Relaxed structures from a DFT study of one Ne atom in amorphous SiO2 with one OH group to six Si (modelled as Si36O75H6)

They can include metastable forms, forms that only their symmetry keeps from distorting, and reference structures, such as a clean host or a free molecule. Many lattices were held, and may come from another functional. Learned potentials proposed many of the starting structures, and made any amorphous part.

A cell of the film with one added Ne (6 H, 1 Ne, 75 O and 36 Si atoms), relaxed in r2SCAN+rVV10:
118
Lattice="12.1212 -0.1404 -0.359 -0.1419 11.7578 -0.3131 -0.3611 -0.3112 11.8695" pbc="T T T"
O 7.959 0.915 -0.179
O 9.269 9.613 -0.197
O 0.414 0.035 0.019
Si 1.927 0.574 0.195
Si 7.61 4.341 0.2
O 10.507 1.41 0.273
O 8.801 3.329 0.595
O 7.937 5.874 0.565
O 1.771 2.086 0.733
Si 9.002 1.729 0.751
Si 2.22 3.628 0.754
O 6.28 3.786 0.91
O 2.527 11.336 0.929
O 3.452 7.657 1.175
O 3.72 3.612 1.329
Si 9.751 9.272 1.306
O 11.366 9.275 1.35
O 1.28 4.588 1.654
O 9.351 7.767 1.738
Si 5.096 4.176 1.916
Si 8.026 6.854 1.856
O 6.814 7.944 1.893
O 5.025 5.773 2.039
O 8.853 1.245 2.279
O 0.444 7.07 2.252
O 9.122 10.374 2.301
Si 3.961 6.897 2.504
Si 2.102 10.944 2.456
Si 0.223 8.608 2.71
O 1.629 9.408 2.658
Si 1.204 5.744 2.788
O 5.763 10.217 2.792
O 1.022 0.176 3.133
O 8.056 5.854 3.126
O 2.705 6.189 3.236
Si 6.129 8.688 3.155
Si 9.281 0.076 3.325
O 5.42 3.529 3.342
O 3.346 11.145 3.44
O 4.741 7.906 3.498
O 5.606 0.948 3.781
O 11.669 8.489 3.824
Si 4.916 11.2 3.765
O 10.779 0.332 3.884
H 7.99 6.136 4.046
O 0.346 2.539 4.071
O 0.399 5.168 4.057
Si 0.192 0.946 4.268
O 3.311 2.299 4.256
Si 4.933 2.341 4.292
H 7.463 0.649 4.44
O 7.149 8.672 4.403
O 8.251 0.097 4.571
H 2.856 1.873 4.997
Si 0.224 3.869 4.985
O 10.859 3.683 5.288
Si 11.163 8.684 5.336
O 5.052 10.81 5.326
O 9.574 9.037 5.406
O 0.859 0.585 5.707
Si 8.036 8.652 5.738
O 5.496 2.601 5.775
H 5.912 10.698 5.757
O 1.345 3.933 6.154
O 11.436 7.321 6.162
O 7.963 7.112 6.255
O -0.096 10.005 6.367
O 4.711 5.007 6.698
Si 0.391 11.489 6.73
Si 10.376 4 6.795
O 8.925 4.716 6.807
O 7.359 9.653 6.841
Si 4.86 3.424 7.003
H 5.34 5.607 7.123
O 3.378 2.796 7.308
O 11.494 5.007 7.43
O 11.463 0.301 7.524
Si 8.455 6.14 7.456
Si 1.938 3.503 7.592
Si 11.307 6.601 7.606
O 1.743 11.513 7.62
O 10.364 2.676 7.713
O 9.78 6.792 8.149
O 5.88 3.179 8.227
Si 11.553 1.734 8.273
O 0.888 2.502 8.31
O 7.198 5.973 8.446
Si 7.191 9.777 8.461
O 2.245 4.706 8.642
O 3.548 10.203 8.947
O 7.048 11.338 8.931
O 0.274 7.295 9
O 5.856 9.014 8.997
O 8.49 9.053 9.102
Si 2.104 10.892 9.063
H 7.228 5.343 9.188
O 0.929 9.822 9.358
Si 5.653 3.12 9.812
O 11.372 1.519 9.859
Si 4.685 9.632 9.945
O 9.858 11.042 9.898
Si 2.862 4.661 10.136
Si 0.347 8.504 10.073
O 4.267 3.851 10.183
O 10.951 8.63 10.188
Si 9.581 9.48 10.213
O 5.659 1.573 10.262
O 6.917 3.94 10.467
O 2.285 0.209 10.604
Si 6.494 0.23 10.584
O 3.117 6.157 10.663
O 5.332 10.847 10.817
Si 10.918 0.394 10.926
O 4.013 8.566 10.934
Ne 10.938 5.389 10.995
O 1.828 3.9 11.116
O 1.373 8.075 11.246
Si 2.893 7.535 11.465

A cell of the film with one added Ne (6 H, 1 Ne, 75 O and 36 Si atoms), relaxed in r2SCAN+rVV10:
118
Lattice="12.1212 -0.1404 -0.359 -0.1419 11.7578 -0.3131 -0.3611 -0.3112 11.8695" pbc="T T T"
O 7.954 0.912 -0.173
O 9.268 9.605 -0.203
O 0.416 0.034 0.021
Si 1.927 0.576 0.196
Si 7.61 4.341 0.203
O 10.504 1.405 0.274
O 8.8 3.328 0.593
O 7.938 5.873 0.572
O 1.771 2.086 0.739
Si 9.001 1.727 0.752
Si 2.22 3.628 0.755
O 6.279 3.785 0.914
O 2.531 11.338 0.928
O 3.451 7.665 1.174
O 3.72 3.616 1.329
Si 9.754 9.268 1.3
O 11.369 9.272 1.339
O 1.28 4.592 1.654
O 9.355 7.766 1.739
Si 5.095 4.181 1.917
Si 8.028 6.856 1.86
O 6.818 7.948 1.893
O 5.026 5.778 2.033
O 8.856 1.247 2.281
O 0.445 7.072 2.256
O 9.127 10.374 2.291
Si 3.961 6.902 2.501
Si 2.107 10.946 2.455
Si 0.225 8.611 2.706
O 1.631 9.411 2.656
Si 1.206 5.745 2.79
O 5.767 10.222 2.79
O 1.028 0.179 3.133
O 8.055 5.859 3.133
O 2.708 6.193 3.235
Si 6.131 8.693 3.153
Si 9.285 0.072 3.319
O 5.415 3.538 3.345
O 3.352 11.146 3.439
O 4.742 7.911 3.494
O 5.609 0.957 3.777
O 11.668 8.502 3.819
Si 4.922 11.207 3.763
O 10.783 0.327 3.88
O 0.342 2.542 4.065
O 0.403 5.17 4.06
H 7.986 6.144 4.052
Si 0.194 0.949 4.264
O 3.311 2.3 4.258
Si 4.933 2.346 4.293
H 7.472 0.65 4.439
O 7.149 8.675 4.404
O 8.251 0.082 4.56
H 2.858 1.869 4.997
Si 0.224 3.868 4.984
O 10.86 3.681 5.288
Si 11.164 8.695 5.33
O 5.06 10.822 5.325
O 9.575 9.046 5.403
O 0.861 0.595 5.705
Si 8.037 8.659 5.737
O 5.495 2.607 5.775
H 5.92 10.707 5.754
O 1.345 3.927 6.154
O 11.441 7.333 6.155
O 7.967 7.12 6.258
O -0.096 10.016 6.362
O 4.71 5.014 6.694
Si 0.391 11.5 6.728
Si 10.382 4.008 6.796
O 8.93 4.723 6.809
O 7.36 9.663 6.839
Si 4.861 3.431 7.003
Ne 7.886 1.357 7.082
H 5.337 5.616 7.12
O 3.381 2.8 7.309
O 11.503 5.02 7.419
O 11.461 0.311 7.52
Si 8.462 6.147 7.457
Si 1.94 3.504 7.594
Si 11.314 6.612 7.598
O 10.376 2.694 7.726
O 1.885 -0.234 7.932
O 9.788 6.8 8.144
O 5.879 3.192 8.229
Si 11.558 1.739 8.278
O 0.895 2.502 8.317
O 7.206 5.981 8.449
Si 7.19 9.78 8.459
O 2.245 4.708 8.642
O 3.543 10.205 8.945
O 7.049 11.337 8.938
O 0.281 7.306 8.992
O 5.853 9.019 8.991
O 8.489 9.053 9.096
Si 2.102 10.9 9.061
H 7.234 5.348 9.189
O 0.922 9.834 9.353
Si 5.653 3.126 9.813
O 11.374 1.517 9.863
Si 4.682 9.634 9.941
O 9.858 11.041 9.896
Si 2.86 4.662 10.138
Si 0.348 8.514 10.067
O 4.267 3.856 10.187
O 10.951 8.63 10.181
Si 9.58 9.478 10.209
O 5.662 1.578 10.26
O 6.917 3.945 10.47
O 2.284 0.215 10.604
Si 6.492 0.231 10.586
O 3.106 6.157 10.667
O 5.326 10.85 10.815
Si 10.919 0.391 10.927
O 4.016 8.563 10.928
O 1.827 3.894 11.115
O 1.376 8.09 11.241
Si 2.891 7.54 11.463

A cell of the film with one added Ne (6 H, 1 Ne, 75 O and 36 Si atoms), relaxed in r2SCAN+rVV10:
118
Lattice="12.1212 -0.1404 -0.359 -0.1419 11.7578 -0.3131 -0.3611 -0.3112 11.8695" pbc="T T T"
O 7.945 0.9 -0.183
O 9.259 9.61 -0.203
O 0.402 0.023 0.012
Si 1.915 0.561 0.189
Si 7.599 4.327 0.193
O 10.494 1.397 0.265
O 8.787 3.314 0.591
O 7.927 5.86 0.558
Si 8.99 1.713 0.745
O 1.762 2.071 0.731
Si 2.209 3.614 0.746
O 6.265 3.775 0.9
O 2.516 11.32 0.92
O 3.44 7.648 1.168
O 3.707 3.604 1.325
Si 9.74 9.261 1.299
O 11.356 9.262 1.34
O 1.265 4.578 1.64
O 9.341 7.755 1.725
Si 8.016 6.842 1.848
Si 5.084 4.166 1.909
O 6.804 7.931 1.887
O 5.015 5.763 2.031
O 0.431 7.058 2.244
O 8.844 1.229 2.273
O 9.112 10.359 2.298
Si 2.093 10.931 2.448
Si 3.949 6.886 2.496
Si 0.212 8.595 2.702
O 1.618 9.395 2.653
Si 1.192 5.731 2.778
O 5.755 10.205 2.785
O 1.014 0.165 3.126
O 8.048 5.843 3.118
Si 6.118 8.676 3.148
O 2.693 6.176 3.226
Si 9.272 0.062 3.32
O 5.41 3.518 3.334
O 3.339 11.133 3.431
O 4.729 7.896 3.489
O 5.598 0.938 3.773
O 11.656 8.478 3.815
Si 4.909 11.189 3.757
O 10.771 0.317 3.877
O 0.388 5.155 4.047
H 7.975 6.125 4.038
O 0.334 2.528 4.062
O 3.302 2.288 4.248
Si 0.183 0.935 4.26
Si 4.924 2.33 4.284
H 7.457 0.641 4.438
O 7.138 8.658 4.397
O 8.243 0.085 4.567
H 2.847 1.858 4.986
Si 0.213 3.857 4.977
O 10.849 3.671 5.282
Si 11.154 8.673 5.328
O 5.043 10.8 5.319
O 9.564 9.022 5.401
O 0.851 0.576 5.699
Si 8.024 8.639 5.733
H 5.903 10.687 5.749
O 5.487 2.592 5.767
O 1.335 3.922 6.145
O 11.434 7.312 6.154
O 7.947 7.1 6.253
O -0.107 9.997 6.356
O 4.711 4.998 6.701
Si 0.381 11.481 6.722
Si 10.367 3.99 6.79
O 8.917 4.707 6.803
O 7.35 9.644 6.833
Si 4.853 3.412 6.998
H 5.343 5.592 7.13
O 3.369 2.788 7.299
O 11.485 4.998 7.421
O 11.453 0.292 7.515
Si 8.447 6.13 7.452
Si 1.928 3.492 7.583
Si 11.3 6.592 7.597
O 1.733 11.504 7.612
O 10.354 2.668 7.711
O 9.772 6.787 8.137
O 5.872 3.159 8.221
Si 11.544 1.723 8.266
O 0.879 2.489 8.301
O 7.194 5.961 8.447
Si 7.179 9.767 8.453
O 2.233 4.694 8.634
O 3.533 10.189 8.941
O 7.036 11.328 8.924
O 0.263 7.284 8.996
O 5.843 9.004 8.985
O 8.477 9.043 9.097
Si 2.09 10.881 9.055
H 7.226 5.328 9.187
O 0.911 9.814 9.346
Si 5.644 3.107 9.806
O 11.364 1.509 9.853
Si 4.673 9.618 9.935
O 9.848 11.033 9.886
Si 2.85 4.647 10.129
Si 0.335 8.497 10.065
O 4.26 3.844 10.173
O 10.938 8.619 10.181
Si 9.569 9.472 10.206
O 5.645 1.561 10.26
O 6.91 3.925 10.46
Ne 10.346 4.687 10.489
O 2.272 0.197 10.597
Si 6.481 0.217 10.578
O 3.095 6.143 10.66
O 5.32 10.833 10.809
Si 10.908 0.383 10.918
O 4.006 8.548 10.923
O 1.818 3.878 11.105
O 1.365 8.075 11.237
Si 2.88 7.525 11.458

A cell of the film with one added Ne (6 H, 1 Ne, 75 O and 36 Si atoms), relaxed in r2SCAN+rVV10:
118
Lattice="12.1212 -0.1404 -0.359 -0.1419 11.7578 -0.3131 -0.3611 -0.3112 11.8695" pbc="T T T"
O 9.278 9.649 -0.193
O 7.944 0.884 -0.135
O 0.413 0.051 0.008
Si 1.928 0.581 0.189
O 10.498 1.418 0.248
Si 7.6 4.351 0.217
O 8.789 3.324 0.574
O 7.944 5.876 0.594
O 1.783 2.09 0.74
Si 2.217 3.636 0.749
Si 9 1.727 0.752
O 6.284 3.787 0.945
O 2.523 11.333 0.918
O 3.445 7.671 1.18
O 3.718 3.641 1.321
Si 9.759 9.295 1.307
O 11.375 9.291 1.345
O 1.279 4.601 1.648
O 9.359 7.788 1.731
Si 5.088 4.196 1.929
Si 8.038 6.871 1.872
O 6.824 7.958 1.905
O 5.034 5.794 2.04
O 0.453 7.085 2.245
O 8.888 1.267 2.291
O 9.135 10.392 2.31
Si 3.966 6.916 2.505
Si 2.108 10.953 2.45
Si 0.225 8.619 2.707
O 1.631 9.42 2.671
Si 1.213 5.758 2.781
O 5.779 10.236 2.793
O 1.032 0.192 3.126
O 8.081 5.888 3.154
O 2.713 6.2 3.235
Si 6.135 8.707 3.161
Si 9.3 0.093 3.337
O 5.385 3.558 3.363
O 3.359 11.16 3.425
O 4.742 7.93 3.497
O 5.615 0.972 3.779
O 11.656 8.491 3.815
Si 4.926 11.222 3.759
O 10.798 0.336 3.902
O 0.349 2.554 4.062
O 0.413 5.186 4.052
H 8.007 6.179 4.071
Si 0.209 0.961 4.266
O 3.312 2.29 4.294
Si 4.934 2.354 4.309
H 7.479 0.675 4.444
O 7.15 8.69 4.415
O 8.264 0.12 4.578
H 2.87 1.842 5.029
Si 0.231 3.885 4.973
O 10.859 3.721 5.258
Si 11.164 8.701 5.329
O 5.054 10.835 5.322
O 9.577 9.063 5.413
O 0.89 0.604 5.7
Si 8.041 8.668 5.747
O 5.518 2.616 5.784
H 5.912 10.724 5.756
O 1.343 3.938 6.151
O 11.435 7.344 6.164
O 7.979 7.123 6.254
O -0.076 10.019 6.34
O 4.761 5.024 6.732
Si 0.416 11.498 6.716
Si 10.393 4.019 6.773
O 8.935 4.721 6.811
O 7.36 9.661 6.855
Si 4.885 3.435 7.017
H 5.4 5.606 7.17
O 3.395 2.821 7.301
O 11.505 5.027 7.415
O 11.488 0.303 7.514
Si 8.463 6.147 7.455
Si 1.951 3.515 7.585
Si 11.311 6.617 7.603
O 1.765 11.513 7.61
O 10.412 2.683 7.666
O 5.889 3.161 8.25
O 9.785 6.797 8.153
Si 11.583 1.739 8.256
O 0.924 2.497 8.311
O 7.198 5.98 8.435
Si 7.186 9.778 8.474
O 2.242 4.721 8.636
O 0.276 7.31 9
O 5.854 9.01 9.006
O 3.544 10.194 8.951
O 7.034 11.334 8.956
O 8.487 9.055 9.113
Si 2.107 10.897 9.059
H 7.219 5.361 9.188
Ne 8.517 2.025 9.38
O 0.92 9.839 9.352
O 11.38 1.532 9.841
Si 5.642 3.124 9.833
O 9.864 11.053 9.873
Si 4.68 9.627 9.95
Si 2.847 4.662 10.135
Si 0.346 8.521 10.071
O 4.245 3.842 10.182
O 10.951 8.641 10.19
Si 9.584 9.496 10.213
O 5.667 1.582 10.303
O 6.878 3.983 10.491
O 2.288 0.217 10.598
Si 6.484 0.224 10.613
O 3.099 6.152 10.678
O 5.312 10.844 10.83
Si 10.92 0.407 10.906
O 4.017 8.554 10.934
O 1.809 3.894 11.106
O 1.374 8.095 11.243
Si 2.886 7.538 11.469

A cell of the film with one added Ne (6 H, 1 Ne, 75 O and 36 Si atoms), relaxed in r2SCAN+rVV10:
118
Lattice="11.6697 0.0801 -0.1627 0.0801 11.7104 -0.3259 -0.1618 -0.3244 12.2447" pbc="T T T"
O 9.544 11.673 -0.378
O 7.98 6.913 -0.187
O 1.989 2.813 -0.081
Si 1.956 4.405 0.162
O 1.613 8.519 0.174
Si 1.676 1.272 0.26
O 0.104 1.043 0.362
Si 5.331 2.568 0.476
O 9.564 2.524 0.566
O 4.82 1.04 0.737
O 6.925 2.638 0.677
Si 10.286 1.075 0.798
Si 8.264 7.066 1.389
O 4.6 3.524 1.543
O 2.368 0.816 1.655
O 2.211 4.713 1.725
O 9.669 6.303 1.727
Ne 7.298 11.372 1.661
Si 1.282 8.585 1.764
O 4.247 10.615 1.843
Si 3.921 0.476 1.985
O 8.455 8.58 1.978
O 0.326 9.867 2.016
O 0.527 7.191 2.139
O 6.995 6.395 2.169
O 10.326 0.775 2.382
Si 3.645 4.478 2.436
O 4.389 5.881 2.596
O 5.255 8.339 2.63
Si 10.886 6.726 2.735
O 2.635 8.703 2.654
H 0.408 10.417 2.807
Si 4.073 9.4 2.9
Si 5.644 6.806 2.964
O 4.317 1.23 3.337
Si 9.002 8.815 3.503
O 11.256 5.428 3.605
O 10.342 7.921 3.696
O 3.368 3.714 3.823
Si 10.723 1.272 3.861
O 11.072 2.849 3.85
O 9.28 10.343 3.89
Si 3.837 2.298 4.436
O 4.201 9.948 4.427
O 0.395 0.368 4.495
O 7.903 8.273 4.54
Si 10.731 4.254 4.558
O 5.885 6.62 4.558
O 7.056 -0.026 4.945
O 9.528 1.036 4.929
O 9.134 4.355 4.899
Si 8.69 11.441 4.939
O 2.599 1.697 5.264
O 5.148 2.534 5.322
Si 6.997 7.356 5.478
H 6.356 0.07 5.604
Si 1.459 0.65 5.7
O 2.229 10.957 5.807
Si 3.763 10.416 5.911
O 11.5 4.379 5.984
O 7.853 6.236 6.245
Si 8.329 4.704 6.271
O 7.102 3.715 6.547
O 6.323 8.328 6.549
O 8.899 10.998 6.491
Si 5.558 3.291 6.673
O 4.619 -0.049 6.761
O 4.586 4.579 6.826
O 0.678 1.337 6.92
O 3.939 9.222 6.992
O 9.361 4.586 7.526
Si 10.984 4.583 7.503
Si 5.168 8.38 7.663
O 11.117 10.305 7.721
Si 9.806 11.255 7.803
O 5.377 2.225 7.88
O 2.389 5.747 7.867
O 1.083 8.128 7.882
Si 3.979 5.473 8.027
O 10.158 1.112 8.138
O 11.496 5.956 8.143
O 4.679 6.912 8.078
Si 4.783 0.76 8.188
Si -0.043 1.69 8.312
O 11.516 3.358 8.406
Si 1.229 6.649 8.539
Si 0.652 9.484 8.666
O 1.937 10.461 8.727
O 3.359 0.876 8.953
O 5.819 9.055 8.964
O 5.802 -0.045 9.131
H 8.213 5.596 9.061
O 9.044 10.962 9.186
O 4.258 4.583 9.333
O 0.817 1.123 9.539
O 7.389 5.779 9.534
Si 2.123 0.185 9.728
Si 5.815 10.401 9.84
O 1.462 6.852 10.132
O 0.214 9.129 10.191
O 4.444 10.328 10.674
O 7.985 1.385 10.776
O 7.091 10.591 10.813
Si 8.329 -0.215 10.897
Si 4.43 4.337 10.9
Si 7.256 5.406 11.098
Si 0.569 7.828 11.108
O 4.769 2.765 11.229
H -0.06 4.283 11.193
O 2.223 0.083 11.337
O 8.074 4.019 11.391
O 5.676 5.217 11.446
O 10.819 7.25 11.359
H 4.3 11.003 11.351
O 3.035 4.74 11.602
H 10.89 6.413 11.846
Si 8.057 2.51 11.956
O 0.344 4.671 11.981

A cell of the film with one added Ne (6 H, 1 Ne, 75 O and 36 Si atoms), relaxed in r2SCAN+rVV10:
118
Lattice="11.6697 0.0801 -0.1627 0.0801 11.7104 -0.3259 -0.1618 -0.3244 12.2447" pbc="T T T"
O 9.536 11.671 -0.374
O 7.981 6.907 -0.183
O 1.987 2.807 -0.081
Si 1.955 4.4 0.158
O 1.598 8.524 0.171
Si 1.675 1.266 0.258
O 0.102 1.036 0.362
Si 5.333 2.566 0.477
O 9.566 2.523 0.561
O 4.828 1.035 0.739
O 6.927 2.642 0.677
Si 10.284 1.073 0.797
Si 8.264 7.061 1.393
O 4.596 3.518 1.542
O 2.37 0.807 1.65
O 2.209 4.711 1.721
O 9.669 6.299 1.733
Si 1.274 8.588 1.762
O 4.257 10.613 1.842
Si 3.924 0.473 1.983
O 8.455 8.576 1.98
O 0.313 9.865 2.019
O 0.527 7.19 2.142
O 6.994 6.391 2.174
O 10.324 0.777 2.382
Si 3.642 4.474 2.434
O 4.389 5.874 2.593
O 5.249 8.333 2.63
O 2.63 8.711 2.644
Si 10.887 6.725 2.739
H 0.396 10.416 2.81
Si 4.071 9.398 2.897
Si 5.641 6.801 2.966
O 4.311 1.228 3.336
Si 9.001 8.812 3.505
O 11.258 5.428 3.61
O 10.342 7.92 3.7
O 3.361 3.713 3.822
Si 10.719 1.273 3.862
O 11.068 2.85 3.852
O 9.28 10.341 3.891
Si 3.832 2.296 4.435
O 4.195 9.944 4.424
O 0.391 0.369 4.494
O 7.902 8.269 4.541
Si 10.728 4.254 4.561
O 5.879 6.619 4.561
O 7.054 -0.03 4.93
O 9.524 1.035 4.929
O 9.131 4.359 4.9
Si 8.685 11.44 4.935
Ne 2.633 6.773 5.031
O 2.595 1.696 5.265
O 5.145 2.531 5.319
Si 6.993 7.356 5.479
H 6.349 0.07 5.584
Si 1.455 0.648 5.699
O 2.224 10.954 5.805
Si 3.757 10.412 5.908
O 11.497 4.376 5.987
O 7.847 6.235 6.249
Si 8.324 4.703 6.272
O 7.096 3.714 6.546
O 6.321 8.33 6.549
O 8.889 10.999 6.49
Si 5.552 3.287 6.671
O 4.615 -0.053 6.757
O 4.576 4.573 6.823
O 0.674 1.335 6.919
O 3.933 9.219 6.99
O 9.355 4.583 7.527
Si 10.978 4.579 7.506
Si 5.162 8.377 7.66
O 11.11 10.299 7.714
Si 9.8 11.251 7.8
O 5.372 2.22 7.877
O 2.383 5.735 7.881
O 1.078 8.12 7.881
Si 3.975 5.467 8.027
O 10.154 1.107 8.135
O 11.489 5.952 8.147
O 4.673 6.907 8.067
Si 4.78 0.755 8.184
Si -0.047 1.686 8.312
O 11.51 3.354 8.409
Si 1.223 6.643 8.543
Si 0.643 9.477 8.662
O 1.929 10.454 8.727
O 3.355 0.867 8.948
O 5.808 9.049 8.965
O 5.8 -0.05 9.127
H 8.209 5.601 9.062
O 9.044 10.96 9.186
O 4.268 4.58 9.332
O 0.813 1.118 9.537
O 7.385 5.782 9.536
Si 2.119 0.178 9.725
Si 5.811 10.398 9.838
O 1.453 6.85 10.136
O 0.198 9.123 10.185
O 4.442 10.332 10.675
O 7.98 1.381 10.775
O 7.089 10.586 10.81
Si 8.325 -0.218 10.897
Si 4.432 4.332 10.899
Si 7.255 5.404 11.099
Si 0.554 7.825 11.107
O 4.77 2.76 11.228
H -0.058 4.282 11.183
O 2.22 0.077 11.334
O 8.076 4.017 11.385
O 10.807 7.243 11.36
H 4.308 11.007 11.354
O 5.676 5.212 11.451
O 3.034 4.733 11.597
H 10.881 6.407 11.846
Si 8.057 2.509 11.953
O 0.343 4.665 11.976

A cell of the film with one added Ne (6 H, 1 Ne, 75 O and 36 Si atoms), relaxed in r2SCAN+rVV10:
118
Lattice="11.6697 0.0801 -0.1627 0.0801 11.7104 -0.3259 -0.1618 -0.3244 12.2447" pbc="T T T"
O 9.539 11.673 -0.372
O 7.974 6.912 -0.185
O 1.985 2.814 -0.08
Si 1.957 4.407 0.158
O 1.591 8.531 0.174
Si 1.676 1.272 0.26
O 0.105 1.039 0.365
Si 5.334 2.567 0.476
O 9.568 2.524 0.568
O 4.833 1.036 0.744
O 6.928 2.648 0.671
Si 10.287 1.075 0.802
Si 8.26 7.065 1.39
O 4.599 3.522 1.541
O 2.374 0.815 1.652
O 2.212 4.717 1.721
O 9.666 6.302 1.727
Si 1.273 8.589 1.766
O 4.252 10.612 1.842
Si 3.925 0.473 1.985
O 8.451 8.579 1.979
O 0.32 9.87 2.031
O 0.522 7.193 2.141
O 6.993 6.393 2.173
O 10.327 0.777 2.385
Si 3.644 4.476 2.434
O 4.389 5.877 2.599
O 5.253 8.336 2.637
O 2.633 8.702 2.646
Si 10.881 6.726 2.736
H 0.405 10.418 2.823
Si 4.071 9.398 2.899
Si 5.643 6.803 2.969
O 4.316 1.225 3.339
Si 8.997 8.815 3.504
O 11.254 5.428 3.605
O 10.335 7.918 3.7
O 3.361 3.71 3.818
Si 10.724 1.274 3.864
O 11.074 2.85 3.855
O 9.282 10.343 3.891
Si 3.835 2.297 4.435
O 4.194 9.946 4.426
O 0.395 0.368 4.497
O 7.896 8.279 4.542
Si 10.731 4.255 4.561
O 5.884 6.618 4.563
O 7.057 -0.027 4.932
O 9.529 1.037 4.931
O 9.133 4.355 4.901
Si 8.689 11.442 4.937
O 2.6 1.696 5.267
O 5.148 2.541 5.317
Si 6.996 7.359 5.481
H 6.352 0.073 5.585
Si 1.459 0.651 5.702
O 2.226 10.957 5.811
Si 3.76 10.415 5.91
O 11.499 4.383 5.987
O 7.859 6.241 6.245
Si 8.329 4.707 6.273
O 7.099 3.721 6.547
O 8.893 11.003 6.491
O 6.322 8.326 6.556
Si 5.555 3.296 6.67
O 4.619 -0.048 6.754
O 4.582 4.584 6.824
O 0.677 1.341 6.919
O 3.938 9.223 6.993
O 9.36 4.587 7.528
Si 10.983 4.585 7.506
Si 5.165 8.38 7.668
O 11.116 10.308 7.714
Si 9.805 11.258 7.801
O 5.373 2.228 7.874
O 2.386 5.748 7.873
O 1.08 8.128 7.882
Si 3.976 5.473 8.029
O 10.159 1.114 8.139
O 11.493 5.957 8.149
O 4.676 6.912 8.084
Si 4.786 0.76 8.181
Si -0.041 1.691 8.313
O 11.517 3.36 8.409
Si 1.226 6.651 8.543
Si 0.647 9.485 8.664
O 1.935 10.458 8.73
O 3.364 0.869 8.95
O 5.809 9.056 8.972
O 5.816 -0.044 9.114
H 8.217 5.6 9.059
O 9.049 10.964 9.187
O 4.26 4.579 9.331
O 0.822 1.124 9.536
O 7.392 5.78 9.533
Si 2.127 0.183 9.728
Si 5.817 10.412 9.833
O 1.458 6.858 10.136
O 0.2 9.13 10.186
O 4.444 10.368 10.663
O 7.991 1.387 10.775
O 7.092 10.596 10.81
Si 8.332 -0.213 10.898
Si 4.432 4.327 10.896
Si 7.262 5.402 11.096
Si 0.555 7.831 11.107
O 4.763 2.753 11.227
H -0.055 4.291 11.184
O 2.222 0.084 11.337
H 4.317 11.043 11.343
O 8.092 4.021 11.388
O 5.686 5.194 11.444
O 10.806 7.246 11.352
O 3.039 4.737 11.599
H 10.879 6.413 11.844
Ne 4.27 7.682 11.859
Si 8.065 2.514 11.955
O 0.347 4.675 11.975

A cell of the film with one added Ne (6 H, 1 Ne, 75 O and 36 Si atoms), relaxed in r2SCAN+rVV10:
118
Lattice="11.6697 0.0801 -0.1627 0.0801 11.7104 -0.3259 -0.1618 -0.3244 12.2447" pbc="T T T"
O 9.515 11.695 -0.381
O 7.96 6.925 -0.195
O 1.967 2.798 -0.022
Si 1.933 4.392 0.192
O 1.621 8.556 0.163
Si 1.681 1.243 0.266
O 0.107 1.009 0.36
Si 5.338 2.574 0.48
O 9.599 2.556 0.501
O 4.831 1.045 0.739
O 6.938 2.637 0.664
Si 10.283 1.086 0.78
Si 8.273 7.072 1.377
O 2.379 0.759 1.646
O 4.625 3.526 1.559
O 2.235 4.708 1.748
O 9.688 6.316 1.692
Si 1.299 8.605 1.755
O 4.302 10.612 1.844
Si 3.941 0.466 1.984
O 8.459 8.585 1.973
O 0.341 9.882 2.026
O 0.551 7.206 2.128
O 7.02 6.388 2.174
O 10.304 0.818 2.368
Si 3.669 4.477 2.453
O 4.411 5.881 2.603
O 5.279 8.332 2.632
O 2.658 8.719 2.637
Si 10.902 6.739 2.707
H 0.437 10.436 2.814
Si 4.102 9.398 2.897
Si 5.669 6.801 2.969
O 4.312 1.23 3.336
Si 9.014 8.817 3.495
O 11.257 5.43 3.568
O 10.356 7.925 3.676
O 3.393 3.719 3.843
Si 10.72 1.288 3.853
O 11.073 2.863 3.854
O 9.292 10.347 3.881
Si 3.843 2.292 4.445
O 4.223 9.942 4.426
O 0.394 0.376 4.468
Si 10.732 4.277 4.548
O 7.926 8.271 4.54
O 5.908 6.617 4.562
O 7.06 -0.037 4.908
O 9.529 1.042 4.922
O 9.134 4.376 4.89
Si 8.692 11.444 4.925
O 2.595 1.696 5.262
O 5.156 2.513 5.335
Si 7.015 7.364 5.482
H 6.359 0.103 5.557
Si 1.457 0.64 5.682
O 2.231 10.944 5.774
Si 3.767 10.413 5.903
O 11.503 4.426 5.967
Si 8.336 4.713 6.271
O 7.863 6.246 6.261
O 7.105 3.724 6.539
O 6.333 8.344 6.539
O 8.888 11.007 6.481
Si 5.566 3.286 6.678
O 4.609 -0.044 6.759
O 4.582 4.564 6.834
O 0.668 1.304 6.908
O 3.944 9.223 6.989
O 9.369 4.586 7.521
Si 10.993 4.598 7.495
Si 5.177 8.379 7.655
O 11.11 10.32 7.712
Si 9.796 11.267 7.792
O 5.396 2.221 7.888
O 2.392 5.766 7.854
O 1.074 8.14 7.873
Si 3.977 5.475 8.023
O 10.146 1.123 8.128
O 11.5 5.969 8.142
O 4.695 6.906 8.057
Si 4.777 0.763 8.185
Si -0.049 1.691 8.294
O 11.536 3.358 8.36
Ne 9.095 8.048 8.448
Si 1.231 6.662 8.533
Si 0.648 9.499 8.652
O 1.935 10.477 8.704
O 3.35 0.898 8.941
O 5.826 9.046 8.961
O 5.78 -0.053 9.136
H 8.172 5.629 9.071
O 9.034 10.974 9.177
O 4.24 4.599 9.343
O 0.801 1.127 9.532
O 7.335 5.782 9.531
Si 2.114 0.2 9.71
Si 5.802 10.39 9.84
O 1.486 6.881 10.123
O 0.219 9.156 10.183
O 4.433 10.294 10.672
O 7.969 1.396 10.752
O 7.08 10.597 10.809
Si 8.311 -0.204 10.883
Si 4.392 4.348 10.91
Si 7.217 5.42 11.099
Si 0.585 7.853 11.094
O 4.748 2.78 11.243
O 2.232 0.092 11.319
O 10.849 7.245 11.342
H 4.257 10.977 11.332
O 8.054 4.038 11.384
O 5.641 5.228 11.465
O 2.979 4.737 11.595
H 10.96 6.352 11.712
Si 8.054 2.523 11.928
H 11.251 4.067 11.883
O 0.304 4.631 12.011
